Relaxed structures from a DFT study of Al on Ga's site next to interstitial O in InGaZnO4 (P2/m); Ga and Zn ordered in rows

They can include metastable forms, forms that only their symmetry keeps from distorting, and reference structures, such as a clean host or a free molecule. Many lattices were held, and may come from another functional. Learned potentials proposed many of the starting structures, and made any amorphous part.

A supercell with the defect (1 Al, 11 Ga, 12 In, 49 O and 12 Zn atoms, charge +2), relaxed in r2SCAN:
85
Lattice="1.6403 4.7527 -8.5799 1.5974 -6.6892 -8.6074 -9.9304 5.6838 -0.0275" pbc="T T T"
O -0.128 -0.175 -16.835
O -5.041 2.835 -16.842
O -1.766 0.853 -15.002
O -6.673 3.784 -14.894
Ga -5.039 2.79 -14.761
Zn -0.051 0.097 -14.525
O -1.059 -1.989 -13.12
O -3.387 -0.087 -12.777
O -5.021 2.792 -12.821
O -6.652 5.711 -12.794
O -1.642 2.814 -12.701
O 0.081 0.047 -12.559
O 1.588 -2.817 -12.543
In -3.353 3.743 -11.769
In -5.035 0.912 -11.673
In -1.685 0.904 -11.673
In -6.612 3.781 -11.695
In 1.674 0.992 -11.545
In 0.143 -1.85 -11.144
O -1.761 -1.028 -10.673
O -3.362 1.861 -10.678
O -4.951 4.702 -10.672
O -0.151 -3.91 -10.646
O -1.706 4.695 -10.597
O -6.612 7.602 -10.589
O -5.062 -0.961 -10.482
O -6.676 1.868 -10.539
O 1.85 -0.845 -10.438
O -0.046 1.937 -10.442
Ga -1.699 4.734 -8.768
O 0.048 -1.894 -8.7
Zn -3.352 1.808 -8.731
Zn -5.036 4.749 -8.724
Zn -0.07 -3.865 -8.612
Zn -1.708 -0.997 -8.634
Ga -6.688 1.858 -8.601
Zn 1.58 4.757 -8.583
Zn -6.644 7.58 -8.613
Ga -5.054 -1.003 -8.544
Ga -0.061 1.911 -8.511
Ga -8.278 4.741 -8.523
Ga -3.329 7.557 -8.542
O -3.42 -1.994 -8.391
O -5.072 0.888 -8.38
O -6.684 3.733 -8.357
O -8.292 0.928 -8.272
O -1.654 0.94 -8.255
O 1.56 0.949 -8.298
O -4.933 6.65 -8.267
O -3.233 3.823 -8.219
O -0.195 3.828 -8.168
O -8.411 4.666 -6.494
O 0.001 -3.734 -6.381
O -5.055 -1.037 -6.449
O -1.593 -0.986 -6.395
O -6.706 1.853 -6.441
O -3.33 1.886 -6.406
O -0.092 1.879 -6.384
Al -3.555 3.641 -6.435
O -4.963 4.719 -6.404
O -6.581 7.587 -6.323
Ga -1.696 0.925 -6.155
Zn -3.346 -1.95 -6.096
Ga -8.302 0.929 -6.145
Zn -5.033 0.895 -6.092
Zn -8.307 6.627 -6.051
Ga -4.975 6.604 -6.111
Ga -0.025 -1.906 -5.968
Zn -6.679 3.773 -6.032
Zn 0.015 3.762 -5.895
O -2.044 4.578 -5.851
O -3.609 3.619 -4.447
O -1.689 0.918 -4.218
O 0.008 -1.888 -4.106
O -4.955 0.957 -4.116
O -6.631 3.827 -4.054
O -8.287 6.636 -4.07
In -1.668 -0.98 -3.074
In -3.319 1.831 -3.074
In -6.625 1.886 -3.082
In -0.016 1.904 -3.033
In -8.294 4.766 -2.98
In -5.062 4.765 -2.944
O -0.09 -0.002 -1.984
O -4.912 2.821 -1.925

A supercell with the defect (1 Al, 11 Ga, 12 In, 49 O and 12 Zn atoms, charge +2), relaxed in HSE06:
85
Lattice="1.6403 4.7527 -8.5799 1.5974 -6.6892 -8.6074 -9.9304 5.6838 -0.0275" pbc="T T T"
O -0.137 -0.175 -16.851
O -5.035 2.836 -16.845
O -1.772 0.852 -14.998
O -6.662 3.79 -14.889
Ga -5.033 2.792 -14.753
Zn -0.055 0.111 -14.507
O -1.035 -2.031 -13.121
O -3.387 -0.087 -12.772
O -5.02 2.794 -12.812
O -6.651 5.709 -12.787
O -1.647 2.817 -12.684
O 1.599 -2.818 -12.533
O 0.076 0.058 -12.546
In -3.355 3.743 -11.761
In -5.036 0.913 -11.674
In -1.686 0.905 -11.668
In -6.611 3.782 -11.69
In 1.673 0.992 -11.547
In 0.144 -1.846 -11.146
O -0.151 -3.903 -10.664
O -1.759 -1.029 -10.683
O -3.364 1.858 -10.685
O -4.954 4.705 -10.679
O -1.703 4.698 -10.595
O -6.616 7.603 -10.604
O -5.061 -0.964 -10.49
O -6.674 1.866 -10.546
O 1.843 -0.846 -10.445
O -0.043 1.94 -10.447
Ga -1.696 4.734 -8.772
O 0.05 -1.892 -8.707
Zn -3.354 1.804 -8.732
Zn -5.041 4.751 -8.727
Zn -0.069 -3.865 -8.62
Ga -5.058 -1.005 -8.551
Zn -1.709 -0.996 -8.639
Ga -6.691 1.855 -8.611
Zn 1.585 4.759 -8.592
Zn -6.644 7.582 -8.622
Ga -3.334 7.558 -8.554
Ga -0.062 1.906 -8.52
Ga -8.283 4.737 -8.527
O -3.427 -1.999 -8.398
O -5.082 0.881 -8.389
O -6.694 3.726 -8.368
O -8.29 0.932 -8.276
O -1.648 0.943 -8.257
O 1.555 0.942 -8.303
O -4.928 6.656 -8.275
O -3.229 3.828 -8.22
O -0.196 3.822 -8.183
O -8.417 4.661 -6.493
O 0.006 -3.73 -6.37
O -5.059 -1.039 -6.446
O -1.589 -0.981 -6.383
O -6.711 1.849 -6.434
O -3.331 1.884 -6.41
O -0.095 1.875 -6.38
Al -3.561 3.64 -6.443
O -4.966 4.725 -6.404
O -6.573 7.592 -6.314
Zn -3.35 -1.948 -6.085
Ga -8.299 0.931 -6.136
Zn -5.036 0.892 -6.082
Ga -1.694 0.929 -6.148
Ga -4.973 6.608 -6.103
Ga -0.025 -1.904 -5.959
Zn -6.683 3.77 -6.026
Zn -8.305 6.625 -6.047
Zn 0.032 3.754 -5.886
O -2.059 4.568 -5.822
O -3.593 3.628 -4.453
O -1.694 0.92 -4.212
O 0.005 -1.886 -4.103
O -4.956 0.953 -4.101
O -8.286 6.637 -4.06
O -6.628 3.827 -4.043
In -1.669 -0.979 -3.073
In -3.321 1.83 -3.072
In -6.627 1.886 -3.084
In -0.016 1.905 -3.033
In -8.293 4.767 -2.983
In -5.062 4.769 -2.944
O -0.088 0 -1.999
O -4.912 2.827 -1.936

A supercell with the defect (1 Al, 11 Ga, 12 In, 49 O and 12 Zn atoms, charge +2), relaxed in PBEsol:
85
Lattice="1.6403 4.7527 -8.5799 1.5974 -6.6892 -8.6074 -9.9304 5.6838 -0.0275" pbc="T T T"
O -0.126 -0.172 -16.828
O -5.042 2.834 -16.843
O -1.768 0.859 -15.006
O -6.677 3.781 -14.897
Ga -5.039 2.791 -14.759
Zn -0.054 0.101 -14.53
O -1.06 -1.982 -13.117
O -3.386 -0.086 -12.776
O -5.019 2.792 -12.82
O -6.653 5.708 -12.792
O -1.644 2.816 -12.701
O 0.077 0.044 -12.565
O 1.589 -2.821 -12.542
In -3.353 3.745 -11.764
In -5.034 0.912 -11.675
In -1.685 0.904 -11.675
In -6.612 3.779 -11.695
In 1.672 0.991 -11.55
In 0.145 -1.853 -11.144
O -1.76 -1.027 -10.671
O -3.362 1.86 -10.677
O -4.953 4.704 -10.669
O -0.148 -3.913 -10.638
O -1.704 4.697 -10.597
O -6.614 7.601 -10.589
O -5.063 -0.96 -10.484
O -6.674 1.867 -10.541
O 1.851 -0.844 -10.438
O -0.046 1.933 -10.446
Ga -1.695 4.737 -8.768
O 0.045 -1.895 -8.703
Zn -3.35 1.808 -8.732
Zn -5.038 4.751 -8.724
Zn -0.067 -3.866 -8.61
Zn -1.706 -0.995 -8.635
Ga -6.687 1.857 -8.602
Zn 1.581 4.755 -8.582
Zn -6.644 7.582 -8.616
Ga -5.055 -1.002 -8.546
Ga -0.06 1.909 -8.514
Ga -8.28 4.74 -8.523
Ga -3.331 7.56 -8.544
O -3.416 -1.991 -8.391
O -5.068 0.89 -8.377
O -6.683 3.733 -8.354
O -8.292 0.926 -8.27
O -1.655 0.939 -8.254
O 1.564 0.948 -8.294
O -4.935 6.652 -8.268
O -3.234 3.823 -8.229
O -0.192 3.829 -8.166
O -5.054 -1.036 -6.45
O -8.41 4.666 -6.492
O -0.001 -3.735 -6.387
O -1.596 -0.988 -6.398
O -6.704 1.852 -6.442
O -3.331 1.877 -6.405
O -0.088 1.879 -6.387
Al -3.558 3.642 -6.438
O -4.975 4.725 -6.408
O -6.585 7.587 -6.325
Ga -1.693 0.925 -6.151
Zn -3.348 -1.947 -6.094
Ga -8.302 0.927 -6.143
Zn -5.034 0.893 -6.091
Ga -4.977 6.608 -6.11
Ga -0.027 -1.907 -5.969
Zn -6.681 3.77 -6.031
Zn -8.307 6.626 -6.05
Zn 0.013 3.76 -5.892
O -2.036 4.584 -5.846
O -3.605 3.625 -4.445
O -1.684 0.918 -4.214
O 0.008 -1.889 -4.107
O -4.955 0.956 -4.116
O -6.632 3.825 -4.056
O -8.286 6.635 -4.072
In -1.668 -0.981 -3.073
In -3.317 1.834 -3.075
In -6.626 1.885 -3.082
In -0.014 1.902 -3.028
In -8.294 4.765 -2.982
In -5.064 4.766 -2.943
O -0.087 -0.005 -1.981
O -4.913 2.822 -1.927

A supercell with the defect (1 Al, 11 Ga, 12 In, 49 O and 12 Zn atoms, charge +2), relaxed in RPBE:
85
Lattice="1.6403 4.7527 -8.5799 1.5974 -6.6892 -8.6074 -9.9304 5.6838 -0.0275" pbc="T T T"
O -0.125 -0.181 -16.817
O -5.048 2.835 -16.849
O -1.764 0.851 -14.995
O -6.684 3.782 -14.889
Ga -5.046 2.789 -14.763
Zn -0.045 0.076 -14.534
O -1.076 -1.977 -13.122
O -3.386 -0.09 -12.772
O -5.023 2.788 -12.826
O -6.654 5.714 -12.792
O -1.636 2.813 -12.712
O 0.088 0.032 -12.561
O 1.576 -2.812 -12.541
In -3.35 3.743 -11.784
In -5.033 0.913 -11.674
In -1.68 0.902 -11.68
In -6.612 3.781 -11.704
In 1.675 0.996 -11.543
In 0.148 -1.849 -11.133
O -1.761 -1.025 -10.664
O -3.358 1.865 -10.684
O -4.944 4.698 -10.675
O -0.154 -3.914 -10.632
O -1.707 4.691 -10.601
O -6.606 7.604 -10.583
O -5.066 -0.955 -10.478
O -6.676 1.872 -10.543
O 1.867 -0.839 -10.429
O -0.048 1.936 -10.448
Ga -1.702 4.734 -8.773
O 0.049 -1.894 -8.69
Zn -3.352 1.815 -8.74
Zn -5.034 4.744 -8.731
Zn -0.074 -3.87 -8.607
Zn -1.708 -0.994 -8.629
Ga -6.689 1.858 -8.605
Zn 1.569 4.751 -8.582
Zn -6.641 7.578 -8.61
Ga -5.058 -1.002 -8.543
Ga -0.061 1.914 -8.517
Ga -8.274 4.744 -8.517
Ga -3.328 7.554 -8.542
O -3.418 -1.994 -8.397
O -5.066 0.893 -8.38
O -6.679 3.732 -8.35
O -8.291 0.923 -8.28
O -1.656 0.944 -8.263
O 1.561 0.955 -8.299
O -4.932 6.646 -8.272
O -3.24 3.819 -8.23
O -0.2 3.832 -8.157
O -8.406 4.671 -6.484
O 0 -3.739 -6.388
O -5.056 -1.039 -6.442
O -1.597 -0.985 -6.398
O -6.705 1.854 -6.435
O -3.327 1.887 -6.398
O -0.089 1.884 -6.377
Al -3.558 3.641 -6.439
O -4.967 4.72 -6.404
O -6.583 7.582 -6.321
Ga -1.693 0.929 -6.151
Zn -3.344 -1.951 -6.104
Ga -8.301 0.928 -6.141
Zn -5.031 0.896 -6.098
Ga -4.974 6.602 -6.105
Ga -0.025 -1.908 -5.979
Zn -6.678 3.774 -6.026
Zn -8.308 6.63 -6.046
Zn -0.008 3.774 -5.896
O -2.037 4.58 -5.868
O -3.623 3.615 -4.448
O -1.681 0.922 -4.216
O 0.014 -1.89 -4.113
O -4.954 0.96 -4.124
O -6.632 3.83 -4.053
O -8.287 6.636 -4.07
In -1.666 -0.98 -3.083
In -3.315 1.833 -3.078
In -6.623 1.885 -3.081
In -0.015 1.906 -3.028
In -8.296 4.768 -2.978
In -5.063 4.763 -2.933
O -0.094 -0.004 -1.98
O -4.908 2.816 -1.922
